Relaxed crystal structures

YRh3 (P63/mmc), relaxed in r2SCAN:
{"group": "P6_3/mmc", "cell": {"a": 5.223, "c": 17.369}, "sites": [["Y", "2c", "1/3", "2/3", 0.25], ["Y", "4f", "1/3", "2/3", 0.0422], ["Rh", "2a", 0, 0, 0], ["Rh", "2b", 0, 0, 0.25], ["Rh", "2d", "1/3", "2/3", 0.75], ["Rh", "12k", 0.1672, 0.3344, 0.6265]]}

YOs2 (P63/mmc), relaxed in r2SCAN:
{"group": "P6_3/mmc", "cell": {"a": 5.27, "c": 8.916}, "sites": [["Y", "4f", "1/3", "2/3", 0.0657], ["Os", "2a", 0, 0, 0], ["Os", "6h", 0.8289, 0.6578, 0.25]]}

YRe2 (P63/mmc), relaxed in r2SCAN:
{"group": "P6_3/mmc", "cell": {"a": 5.406, "c": 8.805}, "sites": [["Y", "4f", "1/3", "2/3", 0.0623], ["Re", "2a", 0, 0, 0], ["Re", "6h", 0.8294, 0.6588, 0.25]]}

YTaN2 (P63/mmc), relaxed in r2SCAN:
{"group": "P6_3/mmc", "cell": {"a": 3.171, "c": 11.07}, "sites": [["Y", "2a", 0, 0, 0], ["Ta", "2d", "1/3", "2/3", 0.75], ["N", "4f", "1/3", "2/3", 0.1331]]}

YTa3N4 (P63/mmc), relaxed in r2SCAN:
{"group": "P6_3/mmc", "cell": {"a": 3.04, "c": 22.707}, "sites": [["Y", "2a", 0, 0, 0], ["Ta", "2d", "1/3", "2/3", 0.75], ["Ta", "4f", "1/3", "2/3", 0.624], ["N", "4f", "1/3", "2/3", 0.0674], ["N", "4f", "1/3", "2/3", 0.1878]]}

YHf2TaN4 (P63/mmc), relaxed in r2SCAN:
{"group": "P6_3/mmc", "cell": {"a": 3.167, "c": 21.944}, "sites": [["Y", "2a", 0, 0, 0], ["Ta", "2c", "1/3", "2/3", 0.25], ["Hf", "4f", "1/3", "2/3", 0.6266], ["N", "4f", "1/3", "2/3", 0.0732], ["N", "4e", 0, 0, 0.19]]}

YHf4N5 (P63/mmc), relaxed in r2SCAN:
{"group": "P6_3/mmc", "cell": {"a": 3.225, "c": 27.135}, "sites": [["Y", "2a", 0, 0, 0], ["Hf", "4f", "1/3", "2/3", 0.603], ["Hf", "4e", 0, 0, 0.1965], ["N", "4f", "1/3", "2/3", 0.0542], ["N", "4f", "1/3", "2/3", 0.1553], ["N", "2d", "1/3", "2/3", 0.75]]}

YHf2TiN4 (P63/mmc), relaxed in r2SCAN:
{"group": "P6_3/mmc", "cell": {"a": 3.19, "c": 21.365}, "sites": [["Y", "2a", 0, 0, 0], ["Ti", "2c", "1/3", "2/3", 0.25], ["Hf", "4f", "1/3", "2/3", 0.631], ["N", "4f", "1/3", "2/3", 0.0728], ["N", "4e", 0, 0, 0.189]]}

YHfN2 (Fd-3m), relaxed in r2SCAN:
{"group": "Fd-3m", "origin": 2, "cell": {"a": 9.375}, "sites": [["Y", "16c", 0, 0, 0], ["Hf", "16d", 0.5, 0.5, 0.5], ["N", "32e", 0.258, 0.258, 0.258]]}

YHf3N4 (P-3m1), relaxed in r2SCAN:
{"group": "P-3m1", "cell": {"a": 3.223, "c": 10.878}, "sites": [["Y", "1a", 0, 0, 0], ["Hf", "1b", 0, 0, 0.5], ["Hf", "2d", "1/3", "2/3", 0.7442], ["N", "2d", "1/3", "2/3", 0.1358], ["N", "2d", "1/3", "2/3", 0.3863]]}
